Relaxed surfaces of V4Cr5 (I4/mmm)

Miller indices refer to the conventional cell with roughly a = 8.7 Å, c = 2.9 Å. A slab's termination, or an adsorbate's site, needn't be the most stable one. Unless it was free, the lattice is the bulk crystal's, which may come from another functional.

A (001) slab (30 Cr and 24 V atoms), relaxed in RPBE:
54
Lattice="8.7992 0 0 0 8.7992 0 0 0 21.8596" pbc="T T F"
V 4.4 1.884 7.245
V 1.884 4.4 7.245
Cr 4.4 4.4 7.247
V 6.916 4.4 7.245
V 4.4 6.916 7.245
Cr 1.512 1.512 7.502
Cr 7.287 1.512 7.502
Cr 1.512 7.287 7.502
Cr 7.287 7.287 7.502
Cr 0 0 8.744
V 2.915 0 8.675
V 5.885 0 8.675
V 0 2.915 8.675
Cr 2.931 2.931 8.741
Cr 5.869 2.931 8.741
V 0 5.885 8.675
Cr 2.931 5.869 8.741
Cr 5.869 5.869 8.741
Cr 1.453 1.453 10.232
V 4.4 1.506 10.177
Cr 7.346 1.453 10.232
V 1.506 4.4 10.177
Cr 4.4 4.4 10.23
V 7.293 4.4 10.177
Cr 1.453 7.346 10.232
V 4.4 7.293 10.177
Cr 7.346 7.346 10.232
Cr 0 0 11.63
Cr 2.946 2.946 11.628
Cr 5.853 2.946 11.628
Cr 2.946 5.853 11.628
Cr 5.853 5.853 11.628
V 2.894 0 11.682
V 5.906 0 11.682
V 0 2.894 11.682
V 0 5.906 11.682
Cr 1.469 1.469 13.118
Cr 7.33 1.469 13.118
Cr 4.4 4.4 13.116
Cr 1.469 7.33 13.118
Cr 7.33 7.33 13.118
V 4.4 1.485 13.185
V 1.485 4.4 13.185
V 7.314 4.4 13.185
V 4.4 7.314 13.185
Cr 2.888 2.888 14.358
Cr 5.911 2.888 14.358
Cr 2.888 5.911 14.358
Cr 5.911 5.911 14.358
Cr 0 0 14.612
V 2.516 0 14.614
V 6.283 0 14.614
V 0 2.516 14.614
V 0 6.283 14.614

A (001) slab with C added as an adsorbate (1 C, 30 Cr and 24 V atoms), relaxed in RPBE with the first 27 atoms held:
55
Lattice="8.7992 0 0 0 8.7992 0 0 0 21.8596" pbc="T T F"
V 4.4 1.884 5.995
V 1.884 4.4 5.995
Cr 4.4 4.4 5.997
V 6.916 4.4 5.995
V 4.4 6.916 5.995
Cr 1.512 1.512 6.252
Cr 7.287 1.512 6.252
Cr 1.512 7.287 6.252
Cr 7.287 7.287 6.252
V 2.915 0 7.425
V 5.885 0 7.425
V 0 2.915 7.425
V 0 5.885 7.425
Cr 0 0 7.494
Cr 2.931 2.931 7.491
Cr 5.869 2.931 7.491
Cr 2.931 5.869 7.491
Cr 5.869 5.869 7.491
V 4.4 1.506 8.927
V 1.506 4.4 8.927
V 7.293 4.4 8.927
V 4.4 7.293 8.927
Cr 1.453 1.453 8.982
Cr 7.346 1.453 8.982
Cr 4.4 4.4 8.98
Cr 1.453 7.346 8.982
Cr 7.346 7.346 8.982
V 2.898 0.021 10.439
Cr 5.847 2.929 10.389
V 8.793 2.882 10.445
Cr 2.923 2.953 10.395
Cr 2.941 5.871 10.397
Cr 5.879 5.87 10.386
V 8.789 5.906 10.426
V 5.92 8.792 10.436
Cr 8.796 8.798 10.37
Cr 4.404 4.428 11.846
Cr 1.476 7.346 11.783
Cr 7.338 1.45 11.894
Cr 1.444 1.457 11.916
V 4.391 1.512 11.88
V 1.498 4.407 11.899
V 7.285 4.395 11.894
V 4.408 7.296 11.917
Cr 7.34 7.317 11.921
Cr 5.625 2.854 13.18
Cr 3.128 3.217 13.193
Cr 5.955 5.782 13.16
Cr 0.09 8.602 13.209
V 6.082 0.122 13.295
V 0.012 2.734 13.272
Cr 2.779 6.006 13.258
V 2.762 0.015 13.397
V 0.036 5.972 13.401
C 1.461 7.342 13.881

A (001) slab with C added as an adsorbate (1 C, 30 Cr and 24 V atoms), relaxed in RPBE with the first 27 atoms held:
55
Lattice="8.7992 0 0 0 8.7992 0 0 0 21.8596" pbc="T T F"
V 4.4 1.884 5.995
V 1.884 4.4 5.995
Cr 4.4 4.4 5.997
V 6.916 4.4 5.995
V 4.4 6.916 5.995
Cr 1.512 1.512 6.252
Cr 7.287 1.512 6.252
Cr 1.512 7.287 6.252
Cr 7.287 7.287 6.252
V 2.915 0 7.425
V 5.885 0 7.425
V 0 2.915 7.425
V 0 5.885 7.425
Cr 0 0 7.494
Cr 2.931 2.931 7.491
Cr 5.869 2.931 7.491
Cr 2.931 5.869 7.491
Cr 5.869 5.869 7.491
V 4.4 1.506 8.927
V 1.506 4.4 8.927
V 7.293 4.4 8.927
V 4.4 7.293 8.927
Cr 1.453 1.453 8.982
Cr 7.346 1.453 8.982
Cr 4.4 4.4 8.98
Cr 1.453 7.346 8.982
Cr 7.346 7.346 8.982
V 2.887 0 10.447
V 5.899 0.005 10.444
V 0 2.887 10.447
Cr 2.927 2.927 10.39
Cr 5.874 2.929 10.398
V 0.005 5.899 10.444
Cr 2.929 5.874 10.398
Cr 5.868 5.868 10.398
Cr 8.784 8.784 10.371
Cr 4.402 4.402 11.735
Cr 1.46 1.46 11.891
V 4.392 1.509 11.912
Cr 7.347 1.464 11.901
V 1.509 4.392 11.912
V 7.289 4.392 11.915
Cr 1.464 7.347 11.901
V 4.392 7.289 11.915
Cr 7.317 7.317 11.884
Cr 8.599 8.599 13.144
Cr 3.063 3.063 13.232
Cr 5.743 3.054 13.246
Cr 3.054 5.743 13.246
Cr 5.737 5.737 13.247
V 2.701 0.054 13.281
V 6.082 0.088 13.323
V 0.054 2.701 13.281
V 0.088 6.082 13.323
C 4.401 4.401 13.82

A (001) slab with C added as an adsorbate (1 C, 30 Cr and 24 V atoms), relaxed in RPBE with the first 27 atoms held:
55
Lattice="8.7992 0 0 0 8.7992 0 0 0 21.8596" pbc="T T F"
V 4.4 1.884 5.995
V 1.884 4.4 5.995
Cr 4.4 4.4 5.997
V 6.916 4.4 5.995
V 4.4 6.916 5.995
Cr 1.512 1.512 6.252
Cr 7.287 1.512 6.252
Cr 1.512 7.287 6.252
Cr 7.287 7.287 6.252
V 2.915 0 7.425
V 5.885 0 7.425
V 0 2.915 7.425
V 0 5.885 7.425
Cr 0 0 7.494
Cr 2.931 2.931 7.491
Cr 5.869 2.931 7.491
Cr 2.931 5.869 7.491
Cr 5.869 5.869 7.491
V 4.4 1.506 8.927
V 1.506 4.4 8.927
V 7.293 4.4 8.927
V 4.4 7.293 8.927
Cr 1.453 1.453 8.982
Cr 7.346 1.453 8.982
Cr 4.4 4.4 8.98
Cr 1.453 7.346 8.982
Cr 7.346 7.346 8.982
Cr 0 0.003 10.385
Cr 2.928 2.952 10.38
Cr 5.871 2.952 10.38
V 0 5.919 10.427
Cr 2.937 5.862 10.4
Cr 5.862 5.862 10.4
V 2.879 8.791 10.43
V 5.92 8.791 10.43
V 0 2.895 10.459
V 4.4 1.502 11.759
Cr 1.467 1.469 11.91
Cr 7.332 1.469 11.91
V 1.502 4.421 11.905
Cr 4.4 4.404 11.886
V 7.297 4.421 11.905
Cr 1.475 7.336 11.898
V 4.4 7.282 11.915
Cr 7.324 7.336 11.898
Cr 3.097 2.879 13.223
Cr 5.702 2.879 13.223
Cr 2.783 5.839 13.169
Cr 6.016 5.839 13.169
Cr 0 8.567 13.2
V 0 2.678 13.271
V 0 6.097 13.324
V 2.943 0.162 13.408
V 5.856 0.162 13.408
C 4.4 1.529 13.883

A (001) slab (30 Cr and 24 V atoms), relaxed in RPBE with the first 27 atoms held:
54
Lattice="8.7992 0 0 0 8.7992 0 0 0 21.8596" pbc="T T F"
V 4.4 1.884 5.995
V 1.884 4.4 5.995
Cr 4.4 4.4 5.997
V 6.916 4.4 5.995
V 4.4 6.916 5.995
Cr 1.512 1.512 6.252
Cr 7.287 1.512 6.252
Cr 1.512 7.287 6.252
Cr 7.287 7.287 6.252
V 2.915 0 7.425
V 5.885 0 7.425
V 0 2.915 7.425
V 0 5.885 7.425
Cr 0 0 7.494
Cr 2.931 2.931 7.491
Cr 5.869 2.931 7.491
Cr 2.931 5.869 7.491
Cr 5.869 5.869 7.491
V 4.4 1.506 8.927
V 1.506 4.4 8.927
V 7.293 4.4 8.927
V 4.4 7.293 8.927
Cr 1.453 1.453 8.982
Cr 7.346 1.453 8.982
Cr 4.4 4.4 8.98
Cr 1.453 7.346 8.982
Cr 7.346 7.346 8.982
V 2.899 0.013 10.435
V 5.9 0.013 10.436
V 0 2.873 10.436
Cr 2.944 2.943 10.391
Cr 5.856 2.944 10.391
V 0 5.908 10.41
Cr 2.932 5.872 10.396
Cr 5.868 5.873 10.396
Cr 0.001 8.79 10.377
Cr 1.446 1.442 11.899
Cr 7.354 1.443 11.899
V 4.399 1.516 11.892
V 1.485 4.396 11.875
Cr 4.4 4.432 11.852
V 7.314 4.397 11.874
Cr 1.471 7.329 11.868
V 4.4 7.292 11.923
Cr 7.329 7.33 11.868
Cr 3.171 3.098 13.181
Cr 5.63 3.098 13.182
Cr 2.654 5.865 13.208
Cr 6.144 5.867 13.208
Cr 0.003 8.425 13.199
V 2.697 0.072 13.292
V 6.104 0.072 13.292
V -0.001 2.731 13.276
V -0.001 5.936 13.433

A (001) slab with O added as an adsorbate (30 Cr, 1 O and 24 V atoms), relaxed in RPBE with the first 27 atoms held:
55
Lattice="8.7992 0 0 0 8.7992 0 0 0 21.8596" pbc="T T F"
V 4.4 1.884 5.995
V 1.884 4.4 5.995
Cr 4.4 4.4 5.997
V 6.916 4.4 5.995
V 4.4 6.916 5.995
Cr 1.512 1.512 6.252
Cr 7.287 1.512 6.252
Cr 1.512 7.287 6.252
Cr 7.287 7.287 6.252
V 2.915 0 7.425
V 5.885 0 7.425
V 0 2.915 7.425
V 0 5.885 7.425
Cr 0 0 7.494
Cr 2.931 2.931 7.491
Cr 5.869 2.931 7.491
Cr 2.931 5.869 7.491
Cr 5.869 5.869 7.491
V 4.4 1.506 8.927
V 1.506 4.4 8.927
V 7.293 4.4 8.927
V 4.4 7.293 8.927
Cr 1.453 1.453 8.982
Cr 7.346 1.453 8.982
Cr 4.4 4.4 8.98
Cr 1.453 7.346 8.982
Cr 7.346 7.346 8.982
V 5.92 0.002 10.441
Cr 2.92 2.913 10.387
Cr 5.863 2.931 10.407
V 8.774 2.876 10.443
Cr 2.937 5.869 10.384
Cr 5.874 5.871 10.391
V 8.797 5.907 10.438
V 2.883 8.788 10.448
Cr 8.787 8.78 10.375
V 1.512 4.377 11.799
Cr 4.4 4.408 11.785
Cr 1.442 1.454 11.874
V 4.386 1.508 11.873
Cr 7.332 1.457 11.914
V 7.272 4.39 11.925
Cr 1.466 7.328 11.922
V 4.404 7.283 11.917
Cr 7.337 7.313 11.918
Cr 8.707 8.577 13.13
Cr 3.082 5.517 13.225
Cr 5.731 5.873 13.184
V 2.715 0.21 13.301
V 6.067 0.152 13.275
V 0.161 2.85 13.33
Cr 2.965 3.013 13.335
Cr 5.418 3.085 13.259
V 0.201 5.862 13.333
O 1.45 4.328 13.922

A (001) slab with O added as an adsorbate (30 Cr, 1 O and 24 V atoms), relaxed in RPBE with the first 27 atoms held:
55
Lattice="8.7992 0 0 0 8.7992 0 0 0 21.8596" pbc="T T F"
V 4.4 1.884 5.995
V 1.884 4.4 5.995
Cr 4.4 4.4 5.997
V 6.916 4.4 5.995
V 4.4 6.916 5.995
Cr 1.512 1.512 6.252
Cr 7.287 1.512 6.252
Cr 1.512 7.287 6.252
Cr 7.287 7.287 6.252
V 2.915 0 7.425
V 5.885 0 7.425
V 0 2.915 7.425
V 0 5.885 7.425
Cr 0 0 7.494
Cr 2.931 2.931 7.491
Cr 5.869 2.931 7.491
Cr 2.931 5.869 7.491
Cr 5.869 5.869 7.491
V 4.4 1.506 8.927
V 1.506 4.4 8.927
V 7.293 4.4 8.927
V 4.4 7.293 8.927
Cr 1.453 1.453 8.982
Cr 7.346 1.453 8.982
Cr 4.4 4.4 8.98
Cr 1.453 7.346 8.982
Cr 7.346 7.346 8.982
V 5.898 0.007 10.444
Cr 2.941 2.941 10.404
Cr 5.875 2.935 10.406
V 0.007 5.898 10.444
Cr 2.935 5.875 10.406
Cr 5.874 5.874 10.373
Cr 8.777 8.777 10.356
V 8.771 2.91 10.459
V 2.91 8.771 10.459
Cr 1.445 1.445 11.745
Cr 4.424 4.424 11.783
V 4.365 1.537 11.905
Cr 7.325 1.455 11.911
V 1.537 4.365 11.905
V 7.298 4.405 11.929
Cr 1.455 7.325 11.911
V 4.405 7.298 11.929
Cr 7.311 7.311 11.867
Cr 8.621 8.621 13.105
Cr 5.528 3.085 13.221
Cr 3.085 5.528 13.221
Cr 5.866 5.866 13.15
V 6.073 0.144 13.276
V 0.144 6.073 13.276
Cr 3.07 3.07 13.436
V 2.471 0.442 13.479
V 0.442 2.471 13.479
O 2.012 2.012 14.555
